Relaxed structures from a DFT study of these cases:
- an O vacancy near the interface of amorphous HfO2 on amorphous In3GaZn2O8
- an O vacancy with added H near the interface of amorphous HfO2 on amorphous In3GaZn2O8

They can include metastable forms and reference structures, such as a clean host or a free molecule. Learned potentials proposed many of the starting structures, and made any amorphous part.

A periodic cell (Ga10HHf40In30O159Zn20, charge +1), relaxed in r2SCAN:
260
Lattice="11 0 0 0 11 0 0 0 26.6804" pbc="T T T"
O 4.355 5.753 0.334
In 1.724 9.26 0.261
O 5.068 0.026 0.514
Ga 0.847 4.09 0.748
O 3.47 8.266 0.73
In 9.638 1.842 0.939
O 10.527 5.408 0.933
Zn 5.048 1.887 1.075
O 0.403 7.802 1.141
O 7.012 5.309 1.424
Zn 6.906 7.394 1.412
O 7.428 9.655 1.472
O 8.854 7.341 1.575
In 9.613 9.381 1.797
O 0.582 2.619 1.914
In 4.866 9.507 1.938
O 0.696 10.227 1.91
In 1.887 0.967 1.97
O 1.945 5.048 2.005
In 3.658 6.512 2.113
Zn 7.222 0.437 2.218
In 8.884 5.281 2.347
O 3.564 2.182 2.42
Zn 5.905 4.12 2.405
Ga 0.73 6.456 2.409
O 9.243 0.41 2.457
O 6.42 2.28 2.49
O 9.149 3.214 2.766
O 5.394 7.615 2.763
O 3.135 10.425 2.922
Zn 3.023 3.809 3.326
O 2.116 7.335 3.305
O 4.607 5.018 3.461
O 5.791 10.717 3.505
O 10.514 5.925 3.688
In 1.543 9.252 3.672
Zn 4.257 0.87 3.805
Zn 7.74 2.446 3.93
O 10.26 9.078 3.914
In 10.994 3.415 3.975
O 0.697 1.312 4.253
O 7.9 5.622 4.253
In 9.964 0.141 4.475
In 5.787 6.554 4.637
In 9.263 7.366 4.737
O 1.849 3.96 4.834
O 8.01 0.682 4.883
O 7.296 8.063 4.924
In 6.643 9.928 5.258
O 3.527 1.41 5.46
O 7.055 3.09 5.659
O 9.797 3.678 5.651
O 3.86 6.907 5.665
O 1.867 9.312 5.724
Ga 8.089 4.651 5.863
In 1.554 1.2 6.198
In 2.6 5.296 6.241
O 4.753 9.749 6.284
O 6.301 5.463 6.351
O 10.672 0.047 6.484
Ga 3.383 8.49 6.465
O 9.907 7.913 6.659
Zn 5.475 3.569 6.834
Ga 4.277 0.454 6.857
In 7.63 1.394 6.864
Zn 0.334 9.179 6.913
O 7.475 10.333 7.151
O 5.592 1.589 7.429
O 3.837 4.26 7.509
O 8.829 5.345 7.458
O 0.987 5.593 7.527
In 10.565 3.991 7.646
O 2.752 0.337 7.855
O 0.831 2.273 7.904
O 9.065 2.27 8.024
Ga 9.071 7.073 8.027
Zn 6.232 6.058 8.118
O 2.903 8.1 8.205
In 10.325 0.569 8.521
O 7.41 7.547 8.736
O 0.58 9.788 8.782
O 6.359 4.108 8.905
Zn 1.609 6.721 8.957
In 7.028 9.714 9.053
Zn 2.105 1.895 9.329
Zn 5.41 1.268 9.44
In 2.758 9.802 9.457
In 4.293 4.386 9.583
O 10.053 7.154 9.642
O 4.976 10.341 9.577
O 7.288 1.049 9.707
In 7.997 3.142 9.666
O 9.091 9.939 9.691
O 9.93 4.185 9.768
O 5.146 6.409 9.759
O 3.96 2.376 9.856
O 2.621 5.546 10.231
Ga 10.675 8.911 10.172
O 10.378 1.14 10.509
O 1.4 7.935 10.584
O 2.255 0.393 10.694
Ga 9.852 5.725 10.799
In 6.812 7.048 10.859
In 3.664 7.139 11.135
O 6.704 9.076 11.132
O 1.625 2.885 11.161
In 8.549 0.414 11.275
In 10.587 2.919 11.64
O 3.565 9.126 11.555
Ga 5.181 10.084 11.592
O 8.447 2.761 11.701
O 8.213 5.805 11.654
Zn 0.753 0.281 11.869
In 3.491 1.842 11.902
O 10.782 9.545 11.972
O 4.077 4.01 12.057
In 2.046 4.689 12.116
O 5.337 0.874 12.198
O 10.9 5.069 12.156
O 5.372 6.718 12.504
In 1.312 8.242 12.727
Zn 8.031 4.158 12.951
O 7.829 10.858 13.027
O 2.614 6.543 13.108
O 10.79 1.399 13.165
H 8.003 6.836 13.229
Ga 4.952 5.058 13.26
O 2.562 0.894 13.54
O 5.217 9.812 13.648
O 10.709 7.257 13.655
O 6.383 4.107 13.841
Zn 5.861 8.005 13.937
O 1.26 3.843 13.951
O 7.761 7.456 13.95
In 9.447 9.1 14.012
Hf 6.308 0.472 14.197
Zn 3.372 10.287 14.311
O 9.179 4.535 14.45
Hf 10.994 5.457 14.397
O 2.197 8.713 14.617
Hf 1.191 1.933 14.724
Zn 9.78 0.642 14.786
O 4.272 5.289 14.98
O 5.145 1.974 15.137
O 8.004 0.635 15.406
Hf 3.134 6.997 15.352
O 0.574 0.002 15.497
O 4.926 7.958 15.641
O 10.442 2.416 15.656
Zn 8.281 6.644 15.664
Hf 5.758 3.921 15.825
O 1.5 5.889 15.82
O 2.467 2.33 16.239
O 10.019 5.935 16.246
O 5.845 10.761 16.172
O 3.161 10.645 16.271
O 6.845 5.52 16.426
O 7.423 2.892 16.481
Hf 9.259 3.822 16.468
Hf 1.402 9.724 16.742
Hf 4.313 1.176 16.858
O 7.663 8.012 16.971
Hf 5.81 8.955 17.187
Hf 7.759 0.962 17.338
O 2.521 7.822 17.262
O 4.565 3.472 17.395
O 10.818 8.294 17.376
O 0.169 4.124 17.592
Hf 0.658 6.407 17.652
O 9.467 10.729 17.658
Hf 2.069 3.33 17.91
O 9.262 2.136 18.215
O 8.644 4.707 18.213
O 5.917 1.29 18.316
Hf 9.048 8.841 18.319
Hf 7.055 6.033 18.389
O 5.326 7.411 18.438
O 4.491 9.92 18.529
O 7.216 10.038 18.522
O 1.31 10.673 18.507
O 3.362 1.864 18.686
O 2.194 5.205 18.721
O 0.912 2.157 19.123
Hf 10.492 0.602 19.224
Hf 10.071 3.718 19.434
O 5.992 4.816 19.392
Hf 3.635 8.169 19.406
Hf 5.225 3.001 19.459
O 10.694 5.902 19.501
O 8.347 7.232 19.476
O 1.52 7.747 19.749
O 10.027 9.51 19.979
Hf 5.903 10.715 20.041
Hf 2.502 0.693 20.12
O 6.837 2.43 20.491
Hf 1.542 5.803 20.643
O 4.524 1.058 20.742
O 9.821 1.973 20.689
O 8.72 4.533 20.728
O 3.645 6.582 20.664
O 2.725 9.733 20.762
O 5.083 9.047 20.915
O 0.626 0.211 21.013
O 0.493 4.014 21.04
O 4.282 3.698 21.15
Hf 9.303 6.379 21.134
Hf 0.707 9.096 21.192
O 7.332 10.67 21.393
O 2.296 1.945 21.738
O 0.111 7.002 21.878
Hf 7.501 3.482 21.974
Hf 0.306 2.164 22.085
O 8.026 7.629 22.087
Hf 4.411 5.503 22.228
O 6.426 5.203 22.392
O 2.269 5.65 22.54
Hf 3.904 9.148 22.607
Hf 4.154 2.163 22.663
Hf 8.209 9.538 22.67
O 1.963 8.577 22.833
O 10.224 9.413 22.794
O 4.198 0.046 23.123
O 8.884 5.396 23.081
O 6.202 2.367 23.248
O 8.916 2.622 23.26
O 4.803 7.378 23.281
O 4.046 4.064 23.635
O 0.608 0.686 23.725
O 0.448 3.267 23.817
Hf 7.277 6.591 23.801
Hf 1.359 6.875 23.829
O 7.283 8.652 24.273
O 8.624 10.929 24.258
Hf 9.735 4.22 24.535
O 3.223 1.849 24.572
Hf 7.534 1.712 24.671
Hf 10.519 10.257 24.689
O 6.142 0.197 24.922
O 10.945 5.915 24.916
O 3.746 9.209 24.865
O 5.77 5.807 25.002
O 2.81 6.311 25.06
O 0.59 8.509 25.245
Hf 4.134 0.129 25.265
Hf 1.181 1.909 25.266
O 8.058 3.513 25.481
O 8.416 6.264 25.499
Hf 3.869 4.324 25.604
Hf 4.494 7.388 25.589
Hf 7.295 9.897 26.073
O 10.851 0.58 26.199
O 10.61 3.143 26.199
O 9.299 9.155 26.216
O 2.182 3.514 26.294
Zn 6.784 4.699 26.295
O 5.308 3.167 26.363
Hf 10.039 7.12 26.356
O 2.388 0.317 26.514
O 7.931 0.971 26.646
O 6.035 8.312 26.567

A periodic cell (Ga10HHf40In30O159Zn20, charge +3), relaxed in r2SCAN:
260
Lattice="11 0 0 0 11 0 0 0 26.6804" pbc="T T T"
O 4.385 5.736 0.342
In 1.746 9.251 0.258
O 5.063 0.028 0.529
Ga 0.882 4.078 0.754
O 3.495 8.267 0.757
In 9.671 1.834 0.943
O 10.572 5.407 0.95
Zn 5.063 1.894 1.061
O 0.448 7.797 1.176
O 7.025 5.322 1.449
Zn 6.944 7.414 1.404
O 7.441 9.641 1.48
O 8.892 7.346 1.606
In 9.639 9.393 1.807
In 1.933 0.966 1.945
O 0.621 2.618 1.939
O 0.731 10.231 1.925
O 1.985 5.04 2.024
In 4.881 9.524 1.962
In 3.69 6.511 2.109
Zn 7.237 0.443 2.172
In 8.915 5.286 2.339
O 3.591 2.196 2.432
Zn 5.91 4.121 2.411
Ga 0.779 6.449 2.433
O 9.264 0.414 2.477
O 6.435 2.286 2.479
O 9.186 3.228 2.766
O 5.419 7.624 2.775
O 3.157 10.444 2.982
Zn 3.037 3.814 3.342
O 2.176 7.304 3.384
O 4.633 5.032 3.512
O 5.817 10.741 3.525
O 10.562 5.906 3.708
In 1.568 9.237 3.675
Zn 4.286 0.905 3.824
Zn 7.785 2.422 3.885
O 10.303 9.096 3.938
In 0.015 3.462 3.988
O 0.699 1.368 4.313
O 7.958 5.655 4.263
In 10.003 0.153 4.505
In 5.904 6.555 4.574
In 9.317 7.382 4.734
O 8.058 0.707 4.907
O 1.896 3.988 4.894
O 7.342 8.099 4.951
In 6.66 9.959 5.276
O 3.592 1.56 5.481
O 7.05 3.115 5.588
O 9.814 3.695 5.675
O 1.819 9.248 5.752
Ga 8.103 4.663 5.867
O 4.077 6.973 6.023
In 1.569 1.317 6.216
In 2.641 5.336 6.277
O 6.313 5.46 6.34
O 4.741 9.851 6.337
Ga 3.355 8.61 6.537
O 10.716 0.056 6.554
Zn 5.387 3.614 6.562
O 9.857 7.894 6.708
In 7.644 1.481 6.848
Ga 4.315 0.581 6.873
Zn 0.29 9.16 6.973
O 7.412 10.46 7.174
O 5.604 1.758 7.477
O 8.8 5.326 7.479
O 1.043 5.634 7.547
O 4.016 4.457 7.577
Zn 5.46 6.608 7.643
In 10.582 4.075 7.66
O 2.75 0.411 7.817
O 0.846 2.351 7.938
Ga 8.73 7.105 7.907
O 9.082 2.323 8.046
O 7.038 7.728 8.308
O 2.837 8.187 8.284
In 10.336 0.591 8.559
O 0.505 9.696 8.919
Zn 1.665 6.723 9.004
In 6.931 9.773 9.038
Zn 2.094 2.068 9.388
In 2.706 9.952 9.404
Zn 5.406 1.35 9.482
O 5.063 6.61 9.577
O 4.883 10.439 9.636
In 8.107 3.173 9.691
In 4.502 4.489 9.678
O 8.976 10.055 9.721
O 7.264 1.148 9.751
O 10.057 4.306 9.807
O 9.176 7.28 9.771
O 3.979 2.495 9.858
O 6.643 4.556 9.913
Ga 10.37 8.85 10.178
O 2.724 5.642 10.279
O 10.383 1.184 10.532
In 6.94 6.949 10.507
O 0.548 7.324 10.623
O 2.262 0.497 10.702
Ga 10.102 5.926 10.776
O 6.544 8.953 11.023
H 7.753 5.012 11.119
O 1.646 2.941 11.211
In 3.878 7.143 11.211
In 8.503 0.513 11.323
O 3.232 9.058 11.438
Ga 5.081 10.039 11.559
In 10.614 2.987 11.663
O 8.266 5.658 11.676
O 8.512 2.731 11.758
Zn 0.741 0.32 11.856
In 3.563 1.888 11.918
O 10.772 9.55 11.975
O 4.099 4.029 12.079
In 2.08 4.76 12.097
O 5.399 0.828 12.211
O 10.919 5.094 12.24
O 5.539 6.652 12.438
In 1.329 8.221 12.646
Zn 8.117 4.072 13.095
O 2.659 6.581 13.091
O 8.058 10.697 13.119
O 10.824 1.42 13.215
Ga 5.061 5.038 13.253
O 2.584 0.933 13.535
O 5.121 9.71 13.489
O 10.711 7.364 13.713
O 6.426 4.012 13.843
In 9.462 9.108 13.803
Zn 6.02 7.988 13.889
O 1.33 3.918 13.971
Hf 6.26 0.345 14.23
O 7.887 7.851 14.173
Zn 3.344 10.266 14.324
Hf 10.989 5.525 14.41
O 9.379 4.287 14.473
Hf 1.274 2.1 14.641
O 2.206 8.689 14.563
Zn 9.709 0.756 14.827
O 4.302 5.238 14.942
O 5.195 1.89 15.118
O 10.793 10.096 15.167
Hf 3.145 6.968 15.292
O 7.92 0.409 15.488
Zn 8.255 6.701 15.631
O 4.931 7.883 15.568
O 10.603 2.2 15.789
Hf 5.791 3.865 15.82
O 1.489 5.881 15.807
O 5.512 10.577 15.986
O 2.501 2.432 16.197
O 9.979 5.898 16.218
O 2.75 10.819 16.153
O 7.502 2.813 16.413
O 6.892 5.452 16.378
Hf 9.334 3.754 16.505
Hf 1.19 9.569 16.643
Hf 4.213 1.119 16.805
O 7.609 7.902 17.09
O 2.384 7.87 17.174
Hf 5.766 8.865 17.16
Hf 7.78 0.965 17.403
O 4.596 3.401 17.37
O 10.695 8.193 17.449
O 0.176 4.103 17.589
Hf 0.626 6.365 17.669
O 9.429 10.687 17.721
Hf 2.068 3.314 17.922
O 5.889 1.229 18.227
O 9.285 2.12 18.221
O 8.655 4.661 18.197
Hf 7.074 5.985 18.359
O 5.23 7.348 18.378
Hf 8.974 8.798 18.4
O 4.421 9.893 18.441
O 1.192 10.607 18.41
O 7.147 10.014 18.456
O 3.339 1.804 18.633
O 2.196 5.188 18.709
O 0.915 2.122 19.126
Hf 10.492 0.553 19.234
O 5.993 4.759 19.346
Hf 5.224 2.948 19.427
Hf 3.6 8.149 19.4
Hf 10.085 3.688 19.475
O 10.688 5.85 19.517
O 8.31 7.163 19.523
O 1.504 7.706 19.727
O 9.98 9.46 20.041
Hf 5.868 10.67 20.006
Hf 2.482 0.654 20.088
O 6.846 2.356 20.431
O 4.506 1.022 20.696
O 9.826 1.95 20.708
O 8.72 4.492 20.742
Hf 1.55 5.777 20.658
O 3.635 6.557 20.663
O 2.699 9.704 20.735
O 5.042 9.005 20.852
O 0.623 0.169 21
O 0.517 3.98 21.046
O 4.31 3.66 21.133
Hf 9.301 6.343 21.169
Hf 0.695 9.055 21.201
O 7.303 10.598 21.345
O 2.303 1.899 21.711
Hf 7.481 3.417 21.943
O 0.126 6.972 21.88
Hf 0.322 2.126 22.091
O 8.033 7.616 22.099
Hf 4.433 5.472 22.216
O 6.45 5.165 22.387
O 2.285 5.623 22.55
Hf 4.155 2.127 22.648
Hf 3.906 9.114 22.598
Hf 8.219 9.528 22.662
O 1.972 8.553 22.831
O 10.234 9.388 22.812
O 4.222 0.009 23.106
O 8.915 5.404 23.099
O 6.202 2.319 23.227
O 8.892 2.619 23.265
O 4.822 7.36 23.267
O 4.062 4.034 23.622
O 0.619 0.664 23.725
O 0.449 3.24 23.815
Hf 7.298 6.576 23.809
Hf 1.379 6.848 23.841
O 7.306 8.642 24.274
O 8.63 10.924 24.261
Hf 9.746 4.204 24.541
O 3.23 1.815 24.552
Hf 7.532 1.711 24.687
Hf 10.525 10.242 24.696
O 6.153 0.182 24.939
O 10.967 5.893 24.932
O 3.751 9.185 24.864
O 5.785 5.792 25
O 2.835 6.291 25.07
Hf 4.149 0.106 25.259
Hf 1.197 1.896 25.264
O 0.605 8.488 25.26
O 8.08 3.504 25.507
O 8.437 6.267 25.523
Hf 3.896 4.312 25.593
Hf 4.516 7.375 25.592
Hf 7.32 9.88 26.068
O 10.871 0.571 26.205
O 10.64 3.139 26.212
O 9.324 9.148 26.236
O 5.342 3.151 26.336
O 2.216 3.493 26.299
Zn 6.809 4.705 26.312
Hf 10.075 7.109 26.371
O 2.408 0.304 26.517
O 6.055 8.303 26.562
O 7.949 0.956 26.665

A periodic cell (Ga10HHf40In30O159Zn20, charge +3), relaxed in r2SCAN:
260
Lattice="11 0 0 0 11 0 0 0 26.6804" pbc="T T T"
O 4.375 5.743 0.339
In 1.737 9.252 0.267
O 5.054 0.035 0.523
O 3.494 8.272 0.742
Ga 0.861 4.086 0.751
O 10.537 5.404 0.937
In 9.656 1.843 0.965
Zn 5.085 1.9 1.072
O 0.442 7.793 1.16
Zn 6.936 7.427 1.421
O 7.022 5.33 1.454
O 7.419 9.67 1.483
O 8.883 7.362 1.611
In 9.626 9.406 1.811
In 1.918 0.967 1.925
O 0.601 2.618 1.932
O 0.714 10.232 1.92
O 1.973 5.053 2.001
In 4.881 9.53 1.964
In 3.688 6.52 2.113
Zn 7.233 0.455 2.251
O 3.579 2.195 2.409
Zn 5.911 4.143 2.439
In 8.905 5.287 2.357
Ga 0.778 6.46 2.427
O 9.242 0.414 2.485
O 6.431 2.308 2.518
O 9.164 3.231 2.819
O 5.412 7.63 2.77
O 3.133 10.434 2.955
Zn 3.038 3.815 3.319
O 2.168 7.321 3.371
O 4.62 5.053 3.512
O 5.794 10.751 3.534
O 10.553 5.928 3.687
In 1.554 9.248 3.699
Zn 4.257 0.902 3.807
O 10.303 9.114 3.949
Zn 7.728 2.493 3.986
In 0 3.477 4.006
O 0.6 1.39 4.342
O 7.957 5.65 4.295
In 9.93 0.158 4.527
In 5.9 6.579 4.606
In 9.293 7.394 4.699
O 1.89 4.016 4.849
O 8.016 0.766 4.95
O 7.342 8.149 4.859
In 6.658 9.991 5.296
O 3.443 1.425 5.432
O 7.123 3.159 5.742
O 9.867 3.859 5.718
O 1.803 9.195 5.792
Ga 8.131 4.713 5.958
O 4.082 6.967 5.962
In 1.5 1.217 6.224
In 2.67 5.345 6.211
O 4.745 9.805 6.334
O 6.402 5.583 6.398
Ga 3.369 8.57 6.543
O 10.665 0.004 6.577
O 9.827 7.811 6.692
Ga 4.241 0.524 6.823
In 7.639 1.473 6.989
Zn 5.609 3.696 6.975
Zn 0.238 9.113 6.977
O 7.504 10.405 7.154
O 5.548 1.644 7.363
O 1.09 5.67 7.524
In 10.682 4.077 7.65
O 4.026 4.62 7.593
O 8.752 5.261 7.71
O 2.71 0.344 7.822
Zn 5.455 6.555 7.763
O 0.851 2.31 7.928
Ga 8.697 7.109 7.933
O 9.105 2.368 8.143
O 3.011 8.118 8.338
O 7.028 7.744 8.408
In 10.293 0.586 8.576
O 0.562 9.646 8.907
O 6.29 3.699 9.002
Zn 1.712 6.734 8.988
In 6.92 9.824 9.041
Zn 5.49 1.537 9.387
Zn 2.043 1.948 9.389
In 2.747 9.924 9.411
O 7.232 0.919 9.599
In 8.207 3.69 9.608
In 4.391 4.393 9.678
O 9.288 7.34 9.738
O 9.033 10.056 9.738
O 4.85 10.457 9.68
O 3.888 2.401 9.85
O 10.3 4.339 9.79
O 5.332 6.325 9.765
Ga 10.417 8.874 10.181
O 2.766 5.699 10.3
O 10.438 1.159 10.559
O 2.23 0.429 10.75
Ga 10.172 5.945 10.732
In 7.117 7.048 10.658
O 0.61 7.342 10.673
O 6.552 8.983 11.07
In 8.45 0.644 11.213
O 1.663 2.943 11.234
In 4.024 7.139 11.174
O 8.336 5.545 11.361
O 3.253 8.995 11.463
Ga 5.105 10.103 11.547
O 8.5 2.815 11.568
In 10.624 2.985 11.631
Zn 0.706 0.3 11.895
In 3.542 1.852 11.896
O 4.142 4.034 12.046
In 2.114 4.766 12.089
O 10.779 9.511 12.051
O 5.413 0.88 12.232
O 10.947 5.13 12.277
O 5.594 6.679 12.527
In 1.424 8.237 12.587
Zn 8.124 4.247 12.881
O 2.646 6.555 13.143
H 9.946 7.081 13.08
O 8.037 10.851 13.051
O 10.81 1.461 13.235
Ga 5.093 5.035 13.246
O 2.592 0.895 13.534
O 5.14 9.753 13.492
O 10.644 7.33 13.709
O 6.498 4.032 13.793
In 9.421 9.376 13.842
Zn 6.067 8.042 13.906
O 1.383 3.844 13.971
O 7.988 7.905 14.078
Hf 6.257 0.399 14.201
Zn 3.364 10.24 14.347
O 9.366 4.271 14.402
Hf 0.053 5.361 14.429
O 2.168 8.679 14.558
Hf 1.314 2.026 14.672
Zn 9.672 0.923 14.827
O 4.335 5.235 14.941
O 5.184 1.927 15.081
O 10.821 10.207 15.178
Hf 3.152 6.956 15.282
O 7.951 0.347 15.47
O 4.928 7.917 15.543
Zn 8.302 6.756 15.591
O 10.628 2.28 15.805
Hf 5.831 3.871 15.77
O 1.509 5.85 15.819
O 5.523 10.63 15.992
O 2.736 10.871 16.138
O 2.52 2.485 16.208
O 9.996 5.885 16.178
O 6.981 5.438 16.326
O 7.512 2.768 16.36
Hf 9.284 3.786 16.499
Hf 1.198 9.593 16.652
Hf 4.234 1.175 16.807
O 7.606 7.927 17.038
Hf 5.754 8.898 17.149
O 2.377 7.883 17.152
O 4.691 3.37 17.339
Hf 7.777 0.944 17.391
O 10.684 8.201 17.411
O 0.144 4.126 17.6
Hf 0.623 6.378 17.674
O 9.427 10.69 17.719
Hf 2.02 3.328 17.933
O 5.899 1.227 18.244
O 9.258 2.123 18.216
O 8.634 4.667 18.195
Hf 7.058 6.006 18.325
O 5.228 7.361 18.348
Hf 8.968 8.801 18.388
O 4.412 9.901 18.433
O 7.143 10.007 18.447
O 1.19 10.617 18.408
O 3.337 1.848 18.636
O 2.189 5.196 18.702
O 0.893 2.119 19.115
Hf 10.477 0.557 19.243
O 5.976 4.793 19.318
Hf 5.233 2.971 19.426
Hf 3.599 8.156 19.405
Hf 10.058 3.694 19.475
O 10.672 5.872 19.506
O 8.287 7.17 19.496
O 1.5 7.715 19.708
O 9.98 9.457 20.024
Hf 5.86 10.677 20.005
Hf 2.48 0.669 20.083
O 6.846 2.398 20.438
O 4.503 1.029 20.69
O 9.818 1.957 20.706
O 8.708 4.51 20.736
Hf 1.536 5.789 20.66
O 3.625 6.561 20.655
O 2.692 9.714 20.726
O 5.034 9.009 20.845
O 0.618 0.175 20.995
O 0.509 3.989 21.025
O 4.307 3.675 21.129
Hf 9.284 6.361 21.164
Hf 0.69 9.064 21.2
O 7.304 10.612 21.329
O 2.294 1.911 21.702
O 0.114 6.985 21.867
Hf 7.474 3.446 21.963
Hf 0.313 2.136 22.096
O 8.023 7.634 22.089
Hf 4.419 5.485 22.222
O 6.435 5.188 22.384
O 2.269 5.637 22.546
Hf 4.15 2.14 22.648
Hf 3.899 9.125 22.603
Hf 8.21 9.546 22.663
O 1.965 8.562 22.823
O 10.226 9.402 22.804
O 4.217 0.023 23.099
O 8.899 5.414 23.087
O 6.193 2.335 23.225
O 8.891 2.632 23.265
O 4.816 7.371 23.257
O 4.049 4.046 23.622
O 0.604 0.678 23.72
O 0.442 3.256 23.808
Hf 7.282 6.597 23.81
Hf 1.37 6.862 23.85
O 7.294 8.66 24.267
O 8.623 10.939 24.255
O 3.219 1.825 24.546
Hf 9.734 4.219 24.543
Hf 7.526 1.724 24.691
Hf 10.514 10.253 24.701
O 6.145 0.199 24.935
O 10.955 5.907 24.928
O 3.752 9.195 24.853
O 5.774 5.804 24.997
O 2.827 6.304 25.064
Hf 4.14 0.119 25.259
Hf 1.182 1.906 25.263
O 0.596 8.501 25.254
O 8.057 3.53 25.489
O 8.425 6.281 25.511
Hf 3.885 4.318 25.598
Hf 4.51 7.387 25.601
Hf 7.306 9.903 26.08
O 10.86 0.579 26.204
O 10.618 3.14 26.204
O 9.309 9.161 26.236
O 5.332 3.155 26.335
O 2.197 3.503 26.291
Zn 6.792 4.719 26.319
Hf 10.058 7.117 26.375
O 2.394 0.308 26.504
O 6.059 8.306 26.558
O 7.945 0.981 26.656
